Relaxed surfaces of LiGaSi2O6 (P21/c)

Miller indices refer to the conventional cell with roughly a = 9.5 Å, b = 8.6 Å, c = 5.2 Å, beta = 110.1°. A slab's termination, or an adsorbate's site, needn't be the most stable one. Unless it was free, the lattice is the bulk crystal's, which may come from another functional.

A (110) slab (8 Ga, 8 Li, 48 O and 16 Si atoms), relaxed in r2SCAN with the first 40 atoms held:
80
Lattice="5.2331 0 0 -1.958 12.4152 0 0 0 26.061" pbc="T T F"
Si 0.511 4.506 9.363
O 1.98 5.208 9.375
Si 1.992 10.698 9.366
O 0.589 11.526 9.437
O 3.104 2.458 9.47
O -0.715 8.765 9.468
O 3.206 11.741 9.661
O -0.637 5.59 9.774
Li 4.832 1.566 10.192
Li 1.06 7.789 10.178
O 0.53 3.356 10.544
Si 3.127 5.574 10.476
Si -0.624 11.778 10.491
O 1.988 9.565 10.557
O 2.787 7.031 11.039
O 1.374 0.817 11.138
Ga 2.221 2.511 11.157
Ga 3.671 8.715 11.161
O 3.147 4.347 11.576
O -0.629 10.542 11.575
O 3.904 1.873 11.982
O 0.129 8.068 11.98
Ga -0.395 3.7 12.396
Ga 1.054 9.904 12.399
O 1.901 11.598 12.418
O 0.488 5.384 12.518
O 1.287 2.851 13
O 2.745 9.059 13.012
Si 3.899 0.638 13.066
Si 0.148 6.841 13.081
Li 2.216 4.626 13.379
Li -1.557 10.849 13.365
O 3.912 6.825 13.783
O 0.07 0.675 13.896
O 2.686 0.889 14.12
O 3.99 3.651 14.089
O 0.171 9.958 14.087
Si 1.283 1.717 14.19
O 1.295 7.207 14.181
Si 2.764 7.91 14.194
O 0.565 2.386 5.638
O 2.206 8.574 5.685
O 1.781 5.762 6.045
O -1.701 11.94 5.952
Ga 2.994 10.155 6.327
Ga 1.257 3.963 6.371
Si 0.399 1.048 6.557
Si 2.026 7.27 6.643
O 2.869 3.388 7.01
O -0.63 9.563 6.96
Li 0.19 11.282 7.438
O 1.769 1.003 7.523
Li 3.66 5.075 7.487
O 3.467 7.163 7.506
O 4.37 1.232 7.583
O 0.848 7.511 7.788
O 1.954 10.276 7.839
Si 3.006 2.046 7.905
O 0.15 4.109 7.863
Si -0.596 8.269 7.932
Si 3.87 4.146 15.624
O 1.322 2.139 15.718
O 3.125 8.305 15.694
Si 0.265 10.369 15.652
O 2.427 4.904 15.769
O -1.103 11.178 15.967
O 1.499 11.417 16.04
Li 3.084 1.131 16.119
O -0.192 5.252 16.051
Li -0.385 7.34 16.07
O 0.406 9.028 16.546
O 3.905 2.851 16.597
Si 1.249 5.146 16.915
Si 2.874 11.368 17
Ga 0.281 2.261 17.229
Ga 2.018 8.454 17.185
O 1.491 6.654 17.511
O 4.979 0.474 17.604
O 1.069 3.842 17.873
O 2.709 10.029 17.92

A (110) slab with H2O added as an adsorbate (8 Ga, 2 H, 8 Li, 49 O and 16 Si atoms), relaxed in r2SCAN with the first 20 atoms held:
83
Lattice="5.2331 0 0 -1.958 12.4152 0 0 0 26.061" pbc="T T F"
O 0.565 2.386 5.64
O 2.206 8.574 5.687
O 1.781 5.762 6.046
O -1.701 11.94 5.954
Ga 2.994 10.155 6.329
Ga 1.257 3.963 6.373
Si 0.399 1.048 6.559
Si 2.026 7.27 6.645
O 2.869 3.388 7.012
O -0.63 9.563 6.962
Li 0.19 11.282 7.44
O 1.769 1.003 7.525
Li 3.66 5.075 7.489
O 3.467 7.163 7.508
O 4.37 1.232 7.585
O 0.848 7.511 7.79
O 1.954 10.276 7.841
Si 3.006 2.046 7.907
O 0.15 4.109 7.865
Si -0.596 8.269 7.934
Si 0.5 4.556 9.364
O 1.952 5.293 9.388
Si 2.055 10.747 9.369
O 3.069 2.366 9.479
O -0.657 8.673 9.486
O 0.702 11.634 9.543
O 3.341 11.711 9.588
O -0.685 5.61 9.739
Li 4.791 1.587 10.144
Li 1.101 7.84 10.126
O 0.518 3.376 10.509
Si 3.107 5.61 10.497
O 2.058 9.574 10.517
Si -0.572 11.805 10.534
Ga 2.189 2.53 11.127
O 2.808 7.056 11.098
O 1.324 0.841 11.192
Ga 3.72 8.732 11.155
O 3.115 4.349 11.551
O -0.577 10.551 11.594
O 3.879 1.919 11.981
O 0.173 8.117 12.017
O 1.983 11.609 12.312
Ga -0.444 3.733 12.424
O 0.483 5.398 12.437
Ga 1.111 9.928 12.437
Si 3.874 0.63 12.989
O 1.22 2.868 13.034
O 2.79 9.074 13.046
Si 0.179 6.84 13.058
Li 2.184 4.64 13.368
Li -1.449 10.864 13.44
O 3.954 6.809 13.771
O -0.048 0.709 13.951
O 2.588 0.779 13.965
O 3.895 3.847 14.076
O 0.317 10.147 14.136
Si 1.242 1.671 14.152
O 1.343 7.142 14.155
Si 2.796 7.872 14.178
Si 3.826 4.198 15.643
O 1.376 2.095 15.684
O 3.149 8.309 15.675
Si 0.362 10.479 15.714
O 2.388 4.933 15.856
Li 3.096 1.159 16.007
O -1.041 11.25 15.995
O -0.247 5.282 16.107
O 1.561 11.559 16.127
Li -0.416 7.426 16.423
O 3.941 2.838 16.521
O 0.509 9.141 16.619
Si 1.187 5.177 16.953
Si 2.956 11.469 17.05
Ga 0.326 2.284 17.193
Ga 2.127 8.46 17.214
O 1.374 6.682 17.557
O 5.117 0.539 17.703
O 1.037 3.859 17.905
O 2.792 10.132 17.957
O 3.776 7.799 18.319
H -1.175 8.667 18.659
H 3.645 7.168 19.034

A (110) slab with H2O added as an adsorbate (8 Ga, 2 H, 8 Li, 49 O and 16 Si atoms), relaxed in r2SCAN with the first 20 atoms held:
83
Lattice="5.2331 0 0 -1.958 12.4152 0 0 0 26.061" pbc="T T F"
O 0.565 2.386 5.64
O 2.206 8.574 5.687
O 1.781 5.762 6.046
O -1.701 11.94 5.954
Ga 2.994 10.155 6.329
Ga 1.257 3.963 6.373
Si 0.399 1.048 6.559
Si 2.026 7.27 6.645
O 2.869 3.388 7.012
O -0.63 9.563 6.962
Li 0.19 11.282 7.44
O 1.769 1.003 7.525
Li 3.66 5.075 7.489
O 3.467 7.163 7.508
O 4.37 1.232 7.585
O 0.848 7.511 7.79
O 1.954 10.276 7.841
Si 3.006 2.046 7.907
O 0.15 4.109 7.865
Si -0.596 8.269 7.934
Si 0.484 4.551 9.372
O 1.923 5.311 9.422
Si 2.079 10.759 9.359
O 3.067 2.373 9.482
O -0.654 8.676 9.482
O -1.843 11.689 9.539
O 0.757 11.682 9.561
O -0.717 5.591 9.729
Li 1.115 7.842 10.109
Li 4.785 1.606 10.176
O 0.508 3.371 10.515
Si 3.095 5.604 10.519
O 2.074 9.593 10.518
Si -0.551 11.825 10.512
Ga 2.181 2.534 11.135
O 2.829 7.054 11.131
Ga 3.738 8.735 11.149
O 1.294 0.858 11.164
O 3.104 4.349 11.582
O -0.541 10.566 11.562
O 3.855 1.927 12.017
O 0.196 8.115 11.976
O 0.457 5.396 12.4
Ga 1.138 9.959 12.403
O 2.08 11.619 12.373
Ga -0.448 3.723 12.454
Si 3.837 0.641 13.042
Si 0.213 6.846 13.011
O 2.805 9.081 13.021
O 1.221 2.873 13.059
Li 2.195 4.619 13.429
Li -1.449 10.867 13.369
O 2.439 0.66 13.847
O 4.051 6.888 13.848
O 5.059 0.854 14.092
O 3.958 3.895 14.14
O 1.405 7.097 14.092
O 0.271 10.097 14.066
Si 1.225 1.673 14.186
Si 2.812 7.897 14.159
Si 0.257 10.43 15.641
O 1.498 2.112 15.698
Si 3.957 4.273 15.707
O 3.089 8.33 15.671
O 2.532 5.032 15.928
O -1.162 11.177 15.905
Li -0.428 7.393 15.965
O -0.094 5.373 16.121
O 1.437 11.496 16.089
Li 3.178 1.221 16.422
O 0.398 9.063 16.499
O 4.091 2.953 16.642
Si 1.322 5.277 17.015
Si 2.847 11.405 16.972
Ga 0.481 2.273 17.229
Ga 2.013 8.51 17.174
O 4.959 0.496 17.582
O 1.557 6.761 17.656
O 1.161 3.956 17.94
O 2.698 10.08 17.914
O 2.105 1.623 18.374
H 2.387 2.493 18.709
H 1.956 1.002 19.094

A (110) slab with H2O added as an adsorbate (8 Ga, 2 H, 8 Li, 49 O and 16 Si atoms), relaxed in r2SCAN with the first 20 atoms held:
83
Lattice="5.2331 0 0 -1.958 12.4152 0 0 0 26.061" pbc="T T F"
O 0.565 2.386 5.64
O 2.206 8.574 5.687
O 1.781 5.762 6.046
O -1.701 11.94 5.954
Ga 2.994 10.155 6.329
Ga 1.257 3.963 6.373
Si 0.399 1.048 6.559
Si 2.026 7.27 6.645
O 2.869 3.388 7.012
O -0.63 9.563 6.962
Li 0.19 11.282 7.44
O 1.769 1.003 7.525
Li 3.66 5.075 7.489
O 3.467 7.163 7.508
O 4.37 1.232 7.585
O 0.848 7.511 7.79
O 1.954 10.276 7.841
Si 3.006 2.046 7.907
O 0.15 4.109 7.865
Si -0.596 8.269 7.934
Si 0.489 4.569 9.359
O 1.927 5.332 9.388
Si 2.08 10.737 9.372
O 3.06 2.368 9.476
O -0.645 8.67 9.492
O 0.748 11.649 9.574
O 3.39 11.67 9.574
O -0.704 5.617 9.718
Li 4.779 1.596 10.143
Li 1.118 7.847 10.134
O 0.5 3.383 10.493
Si 3.098 5.623 10.486
O 2.085 9.57 10.528
Si -0.545 11.8 10.544
Ga 2.161 2.531 11.108
O 2.832 7.056 11.13
O 1.305 0.841 11.186
Ga 3.75 8.73 11.174
O 3.083 4.346 11.515
O -0.534 10.562 11.627
O 3.854 1.91 11.964
O 0.21 8.133 12.049
O 2.025 11.606 12.34
Ga -0.504 3.74 12.415
O 0.428 5.405 12.428
Ga 1.153 9.927 12.466
Si 3.861 0.638 12.99
O 1.165 2.878 12.996
Si 0.225 6.849 13.09
O 2.846 9.088 13.057
Li 2.105 4.649 13.281
Li -1.405 10.869 13.444
O 2.538 0.758 13.927
O 4.05 6.875 13.877
O -0.093 0.765 13.994
O 3.711 3.817 14.004
Si 1.226 1.703 14.129
O 1.457 7.09 14.119
Si 2.854 7.906 14.213
O 0.431 10.14 14.225
O 1.416 2.172 15.638
Si 3.885 4.159 15.566
O 0.046 4.982 15.727
O 3.094 8.427 15.71
Si 0.503 10.533 15.786
Li 3.089 1.198 15.943
O 2.657 5.099 16.069
O -0.884 11.351 16.06
O 1.707 11.632 16.169
O 3.962 2.801 16.45
O 0.593 9.277 16.806
Si 1.222 5.143 16.855
Li -0.573 7.706 16.896
Si 3.109 11.678 17.055
Ga 0.372 2.388 17.158
Ga 2.034 8.206 17.221
O 1.037 6.645 17.436
O 0.039 0.694 17.743
O 1.059 3.908 17.897
O 2.878 10.471 18.128
O 3.432 7.906 18.373
H 3.605 10.01 18.561
H 3.248 7.198 18.996

A (110) slab with NH3 added as an adsorbate (8 Ga, 3 H, 8 Li, 1 N, 48 O and 16 Si atoms), relaxed in r2SCAN with the first 20 atoms held:
84
Lattice="5.2331 0 0 -1.958 12.4152 0 0 0 26.061" pbc="T T F"
O 0.565 2.386 5.64
O 2.206 8.574 5.687
O 1.781 5.762 6.046
O -1.701 11.94 5.954
Ga 2.994 10.155 6.329
Ga 1.257 3.963 6.373
Si 0.399 1.048 6.559
Si 2.026 7.27 6.645
O 2.869 3.388 7.012
O -0.63 9.563 6.962
Li 0.19 11.282 7.44
O 1.769 1.003 7.525
Li 3.66 5.075 7.489
O 3.467 7.163 7.508
O 4.37 1.232 7.585
O 0.848 7.511 7.79
O 1.954 10.276 7.841
Si 3.006 2.046 7.907
O 0.15 4.109 7.865
Si -0.596 8.269 7.934
Si 0.503 4.561 9.361
O 1.955 5.3 9.384
Si 2.056 10.743 9.37
O 3.068 2.369 9.477
O -0.656 8.672 9.487
O 0.704 11.63 9.546
O 3.345 11.702 9.585
O -0.679 5.617 9.741
Li 4.791 1.588 10.143
Li 1.103 7.843 10.127
O 0.52 3.383 10.508
Si 3.11 5.615 10.493
O 2.06 9.571 10.52
Si -0.571 11.801 10.535
Ga 2.187 2.527 11.123
O 2.812 7.057 11.104
O 1.319 0.841 11.184
Ga 3.723 8.737 11.157
O 3.116 4.351 11.542
O -0.577 10.549 11.599
O 3.878 1.915 11.971
O 0.177 8.116 12.02
O 1.978 11.611 12.299
Ga -0.452 3.729 12.422
Ga 1.114 9.935 12.449
O 0.491 5.398 12.465
Si 3.876 0.628 12.984
O 1.21 2.864 13.022
Si 0.175 6.846 13.062
O 2.788 9.077 13.068
Li 2.171 4.615 13.354
Li -1.431 10.875 13.471
O 3.946 6.814 13.773
O -0.038 0.698 13.935
O 2.592 0.784 13.96
Si 1.242 1.67 14.145
O 3.848 3.817 14.051
O 0.328 10.156 14.147
O 1.311 7.185 14.198
Si 2.795 7.883 14.207
Si 3.81 4.177 15.619
O 1.367 2.113 15.669
O 3.213 8.281 15.7
Si 0.432 10.495 15.729
O 2.398 4.949 15.869
Li 3.084 1.151 16.011
O -0.226 5.235 16.009
Li -0.149 7.476 15.996
O -0.962 11.275 16.034
O 1.635 11.586 16.092
O 3.927 2.828 16.507
O 0.628 9.143 16.6
Si 1.159 5.175 16.929
Si 3.007 11.502 17.059
Ga 0.32 2.3 17.186
Ga 2.254 8.484 17.29
O 1.246 6.692 17.514
O -0.084 0.571 17.714
O 1.01 3.873 17.897
O 2.817 10.199 17.981
H -0.784 7.273 18.28
N 3.611 7.736 18.649
H -1.312 8.57 19.141
H 3.172 7.093 19.3

A (110) slab with NH3 added as an adsorbate (8 Ga, 3 H, 8 Li, 1 N, 48 O and 16 Si atoms), relaxed in r2SCAN with the first 20 atoms held:
84
Lattice="5.2331 0 0 -1.958 12.4152 0 0 0 26.061" pbc="T T F"
O 0.565 2.386 5.64
O 2.206 8.574 5.687
O 1.781 5.762 6.046
O -1.701 11.94 5.954
Ga 2.994 10.155 6.329
Ga 1.257 3.963 6.373
Si 0.399 1.048 6.559
Si 2.026 7.27 6.645
O 2.869 3.388 7.012
O -0.63 9.563 6.962
Li 0.19 11.282 7.44
O 1.769 1.003 7.525
Li 3.66 5.075 7.489
O 3.467 7.163 7.508
O 4.37 1.232 7.585
O 0.848 7.511 7.79
O 1.954 10.276 7.841
Si 3.006 2.046 7.907
O 0.15 4.109 7.865
Si -0.596 8.269 7.934
Si 0.48 4.536 9.375
O 1.921 5.291 9.419
Si 2.065 10.766 9.36
O 3.071 2.36 9.485
O -0.663 8.683 9.478
O 0.727 11.67 9.552
O 3.356 11.724 9.573
O -0.722 5.577 9.728
Li 1.108 7.843 10.11
Li 4.784 1.584 10.178
O 0.506 3.346 10.508
Si 3.09 5.594 10.515
O 2.065 9.602 10.52
Si -0.564 11.822 10.527
Ga 2.187 2.532 11.134
O 2.817 7.048 11.112
Ga 3.728 8.728 11.147
O 1.315 0.849 11.205
O 3.096 4.34 11.584
O -0.552 10.558 11.564
O 3.866 1.916 12.039
O 0.187 8.095 11.952
O 0.433 5.375 12.358
Ga 1.125 9.948 12.404
O 2.071 11.615 12.436
Ga -0.462 3.715 12.458
Si 0.204 6.823 12.982
O 2.789 9.057 13.002
Si 3.854 0.646 13.088
O 1.236 2.893 13.066
Li -1.48 10.81 13.416
Li 2.206 4.679 13.452
O 4.046 6.862 13.822
O 2.474 0.701 13.925
O 1.421 7.026 14.037
O 0.23 10.023 14.043
O 5.089 0.874 14.127
Si 2.802 7.865 14.134
Si 1.236 1.684 14.157
O 3.965 3.858 14.16
O 3.048 8.292 15.643
Si 0.201 10.342 15.624
O 1.442 2.213 15.724
Si 4.005 4.255 15.731
H 2.338 2.551 15.943
O 2.548 4.973 15.943
O -1.221 11.097 15.851
Li -0.505 7.347 15.996
O -0.069 5.377 16.078
O 1.381 11.381 16.067
O 0.346 8.973 16.474
O 4.087 2.901 16.645
Si 2.796 11.311 16.938
Si 1.326 5.28 17.023
Li 3.12 0.957 17.198
Ga 1.978 8.472 17.164
O 4.835 0.376 17.555
Ga 0.425 2.26 17.559
O 1.58 6.748 17.655
O 2.684 9.997 17.893
O 1.083 4.025 17.965
N 1.792 1.477 18.595
H 1.437 0.688 19.122
H 2.168 2.155 19.249

A (110) slab with NH3 added as an adsorbate (8 Ga, 3 H, 8 Li, 1 N, 48 O and 16 Si atoms), relaxed in r2SCAN with the first 20 atoms held:
84
Lattice="5.2331 0 0 -1.958 12.4152 0 0 0 26.061" pbc="T T F"
O 0.565 2.386 5.64
O 2.206 8.574 5.687
O 1.781 5.762 6.046
O -1.701 11.94 5.954
Ga 2.994 10.155 6.329
Ga 1.257 3.963 6.373
Si 0.399 1.048 6.559
Si 2.026 7.27 6.645
O 2.869 3.388 7.012
O -0.63 9.563 6.962
Li 0.19 11.282 7.44
O 1.769 1.003 7.525
Li 3.66 5.075 7.489
O 3.467 7.163 7.508
O 4.37 1.232 7.585
O 0.848 7.511 7.79
O 1.954 10.276 7.841
Si 3.006 2.046 7.907
O 0.15 4.109 7.865
Si -0.596 8.269 7.934
Si 0.481 4.545 9.374
O 1.919 5.304 9.424
Si 2.078 10.763 9.358
O 3.067 2.37 9.483
O -0.655 8.679 9.48
O 3.384 11.701 9.543
O 0.755 11.686 9.559
O -0.723 5.583 9.728
Li 1.113 7.841 10.107
Li 4.786 1.605 10.18
O 0.507 3.365 10.52
Si 3.091 5.598 10.521
O 2.074 9.601 10.519
Si -0.552 11.83 10.51
Ga 2.183 2.538 11.137
O 2.825 7.052 11.123
Ga 3.734 8.73 11.144
O 1.296 0.86 11.172
O 3.099 4.345 11.586
O -0.54 10.567 11.554
O 3.853 1.922 12.025
O 0.197 8.111 11.963
O 0.45 5.397 12.383
Ga 1.13 9.954 12.403
O 2.093 11.617 12.419
Ga -0.448 3.728 12.465
Si 0.218 6.845 13.003
O 2.797 9.077 13.009
Si 3.824 0.648 13.059
O 1.214 2.879 13.089
Li -1.461 10.833 13.343
Li 2.205 4.635 13.461
O 2.413 0.661 13.848
O 4.062 6.896 13.848
O 0.224 10.065 14.047
O 3.96 3.908 14.147
O 1.423 7.078 14.071
O 5.006 0.918 14.158
Si 1.212 1.686 14.223
Si 2.816 7.896 14.154
Si 0.237 10.405 15.622
O 1.562 2.087 15.732
Si 4.012 4.285 15.721
O 3.078 8.344 15.662
O -1.154 11.188 15.92
Li 3.418 1.272 16.025
O 2.592 5.049 15.963
Li -0.449 7.378 15.989
O 1.452 11.445 15.999
O -0.039 5.395 16.096
O 0.379 9.047 16.49
O 4.194 2.949 16.62
Si 2.816 11.396 16.946
Si 1.361 5.303 17.027
Ga 2.002 8.519 17.17
Ga 0.59 2.299 17.305
O 4.84 0.497 17.535
O 1.577 6.787 17.669
O 2.665 10.087 17.908
O 1.178 4.016 17.967
H 2.706 1.029 18.346
N 1.905 1.557 18.702
H 2.256 2.396 19.154
H 1.423 0.968 19.373

A (110) slab with NH3 added as an adsorbate (8 Ga, 3 H, 8 Li, 1 N, 48 O and 16 Si atoms), relaxed in r2SCAN with the first 20 atoms held:
84
Lattice="5.2331 0 0 -1.958 12.4152 0 0 0 26.061" pbc="T T F"
O 0.565 2.386 5.64
O 2.206 8.574 5.687
O 1.781 5.762 6.046
O -1.701 11.94 5.954
Ga 2.994 10.155 6.329
Ga 1.257 3.963 6.373
Si 0.399 1.048 6.559
Si 2.026 7.27 6.645
O 2.869 3.388 7.012
O -0.63 9.563 6.962
Li 0.19 11.282 7.44
O 1.769 1.003 7.525
Li 3.66 5.075 7.489
O 3.467 7.163 7.508
O 4.37 1.232 7.585
O 0.848 7.511 7.79
O 1.954 10.276 7.841
Si 3.006 2.046 7.907
O 0.15 4.109 7.865
Si -0.596 8.269 7.934
Si 0.504 4.562 9.361
O 1.956 5.3 9.382
Si 2.055 10.743 9.37
O 3.068 2.368 9.477
O -0.656 8.672 9.487
O 0.703 11.629 9.546
O 3.344 11.704 9.586
O -0.677 5.619 9.741
Li 4.792 1.586 10.14
Li 1.103 7.843 10.126
O 0.52 3.384 10.507
Si 3.111 5.616 10.492
O 2.06 9.571 10.521
Si -0.571 11.8 10.536
Ga 2.188 2.526 11.122
O 2.812 7.058 11.103
O 1.321 0.84 11.185
Ga 3.723 8.736 11.158
O 3.118 4.352 11.539
O -0.577 10.548 11.599
O 3.881 1.915 11.968
O 0.177 8.116 12.02
O 1.982 11.61 12.3
Ga -0.448 3.73 12.415
Ga 1.116 9.934 12.448
O 0.494 5.399 12.463
Si 3.879 0.629 12.981
O 1.215 2.865 13.016
Si 0.176 6.845 13.061
O 2.789 9.074 13.07
Li 2.176 4.615 13.347
Li -1.43 10.874 13.467
O 3.947 6.812 13.773
O -0.037 0.7 13.935
O 2.593 0.783 13.956
O 3.855 3.821 14.047
Si 1.245 1.672 14.14
O 0.33 10.156 14.146
O 1.312 7.184 14.2
Si 2.796 7.881 14.211
Si 3.814 4.181 15.615
O 1.372 2.116 15.664
O 3.217 8.276 15.704
Si 0.435 10.496 15.727
O 2.402 4.951 15.864
Li 3.089 1.155 16.002
O -0.224 5.241 16.01
Li -0.126 7.456 15.98
O -0.957 11.28 16.032
O 1.64 11.587 16.087
O 3.932 2.831 16.502
O 0.63 9.146 16.599
Si 1.164 5.176 16.926
Si 3.012 11.509 17.055
Ga 0.325 2.303 17.18
Ga 2.255 8.493 17.291
O 1.258 6.693 17.508
O -0.081 0.576 17.711
O 1.016 3.873 17.894
O 2.823 10.208 17.979
H -0.791 7.347 18.316
N 3.57 7.738 18.685
H 3.82 8.551 19.243
H 3.135 7.029 19.263

A (110) slab with NH3 added as an adsorbate (8 Ga, 3 H, 8 Li, 1 N, 48 O and 16 Si atoms), relaxed in r2SCAN with the first 20 atoms held:
84
Lattice="5.2331 0 0 -1.958 12.4152 0 0 0 26.061" pbc="T T F"
O 0.565 2.386 5.64
O 2.206 8.574 5.687
O 1.781 5.762 6.046
O -1.701 11.94 5.954
Ga 2.994 10.155 6.329
Ga 1.257 3.963 6.373
Si 0.399 1.048 6.559
Si 2.026 7.27 6.645
O 2.869 3.388 7.012
O -0.63 9.563 6.962
Li 0.19 11.282 7.44
O 1.769 1.003 7.525
Li 3.66 5.075 7.489
O 3.467 7.163 7.508
O 4.37 1.232 7.585
O 0.848 7.511 7.79
O 1.954 10.276 7.841
Si 3.006 2.046 7.907
O 0.15 4.109 7.865
Si -0.596 8.269 7.934
Si 0.478 4.546 9.375
O 1.915 5.309 9.428
Si 2.082 10.765 9.357
O 3.066 2.372 9.483
O -0.655 8.679 9.48
O -1.842 11.698 9.538
O 0.762 11.692 9.561
O -0.728 5.581 9.726
Li 1.117 7.842 10.106
Li 4.783 1.607 10.18
O 0.505 3.364 10.518
Si 3.089 5.598 10.523
O 2.077 9.603 10.518
Si -0.549 11.831 10.51
Ga 2.181 2.538 11.136
O 2.829 7.052 11.129
Ga 3.738 8.73 11.146
O 1.295 0.861 11.171
O 3.097 4.343 11.587
O -0.535 10.568 11.553
O 3.852 1.924 12.024
O 0.202 8.111 11.961
O 0.449 5.395 12.38
Ga 1.136 9.956 12.399
O 2.098 11.618 12.415
Ga -0.45 3.727 12.466
Si 0.226 6.844 13
O 2.804 9.077 13.005
Si 3.824 0.647 13.056
O 1.211 2.877 13.088
Li -1.458 10.831 13.347
Li 2.203 4.627 13.461
O 2.409 0.655 13.841
O 4.076 6.902 13.854
O 0.228 10.06 14.041
O 3.962 3.909 14.148
O 1.436 7.07 14.063
Si 2.824 7.898 14.149
O 5 0.921 14.163
Si 1.212 1.685 14.224
Si 0.247 10.404 15.616
O 1.573 2.081 15.731
Si 4.022 4.283 15.723
O 3.08 8.35 15.656
O -1.139 11.192 15.922
Li 3.456 1.241 15.982
O 2.604 5.049 15.969
Li -0.447 7.381 15.964
O 1.469 11.439 15.986
O -0.027 5.394 16.093
O 0.385 9.044 16.483
O 4.21 2.944 16.616
Si 2.826 11.396 16.945
Si 1.37 5.305 17.028
Ga 2.008 8.519 17.167
Ga 0.604 2.298 17.307
O 4.843 0.497 17.53
O 1.59 6.788 17.671
O 2.674 10.087 17.906
O 1.185 4.019 17.971
H 2.794 1.195 18.353
N 1.91 1.559 18.719
H 1.487 0.83 19.282
H 2.136 2.369 19.29

A (110) slab (8 Ga, 8 Li, 48 O and 16 Si atoms), relaxed in r2SCAN with the first 20 atoms held:
80
Lattice="5.2331 0 0 -1.958 12.4152 0 0 0 26.061" pbc="T T F"
O 0.565 2.386 5.64
O 2.206 8.574 5.687
O 1.781 5.762 6.046
O -1.701 11.94 5.954
Ga 2.994 10.155 6.329
Ga 1.257 3.963 6.373
Si 0.399 1.048 6.559
Si 2.026 7.27 6.645
O 2.869 3.388 7.012
O -0.63 9.563 6.962
Li 0.19 11.282 7.44
O 1.769 1.003 7.525
Li 3.66 5.075 7.489
O 3.467 7.163 7.508
O 4.37 1.232 7.585
O 0.848 7.511 7.79
O 1.954 10.276 7.841
Si 3.006 2.046 7.907
O 0.15 4.109 7.865
Si -0.596 8.269 7.934
Si 0.491 4.553 9.368
O 1.935 5.304 9.405
Si 2.053 10.751 9.366
O 3.068 2.366 9.48
O -0.66 8.671 9.484
O 0.7 11.637 9.538
O 3.336 11.719 9.583
O -0.703 5.599 9.735
Li 4.79 1.589 10.148
Li 1.101 7.836 10.117
O 0.516 3.37 10.511
Si 3.099 5.606 10.509
O 2.056 9.576 10.515
Si -0.575 11.809 10.528
Ga 2.19 2.531 11.131
O 2.816 7.053 11.119
O 1.325 0.842 11.192
Ga 3.719 8.736 11.151
O 3.107 4.345 11.562
O -0.583 10.549 11.577
O 3.881 1.922 11.989
O 0.174 8.115 12
O 1.99 11.612 12.305
Ga -0.443 3.724 12.434
O 0.47 5.396 12.414
Ga 1.106 9.937 12.423
Si 3.878 0.629 12.994
Si 0.183 6.839 13.032
O 1.224 2.866 13.054
O 2.778 9.076 13.054
Li 2.187 4.624 13.408
Li -1.467 10.878 13.425
O 3.987 6.84 13.808
O -0.045 0.707 13.955
O 2.59 0.769 13.963
O 3.922 3.873 14.093
O 1.348 7.121 14.136
O 0.279 10.16 14.095
Si 1.249 1.661 14.17
Si 2.787 7.876 14.182
O 1.394 2.063 15.707
Si 3.871 4.215 15.667
O 3.114 8.27 15.697
Si 0.294 10.45 15.682
O 2.431 4.947 15.876
O -1.123 11.188 15.961
Li 3.122 1.15 16.06
O -0.191 5.302 16.124
Li -0.394 7.368 16.062
O 1.485 11.514 16.14
O 3.974 2.847 16.528
O 0.433 9.064 16.505
Si 1.242 5.185 16.993
Si 2.895 11.403 17.044
Ga 0.339 2.261 17.214
Ga 2.024 8.469 17.192
O 1.478 6.694 17.591
O 5.064 0.493 17.661
O 1.072 3.843 17.902
O 2.725 10.042 17.927
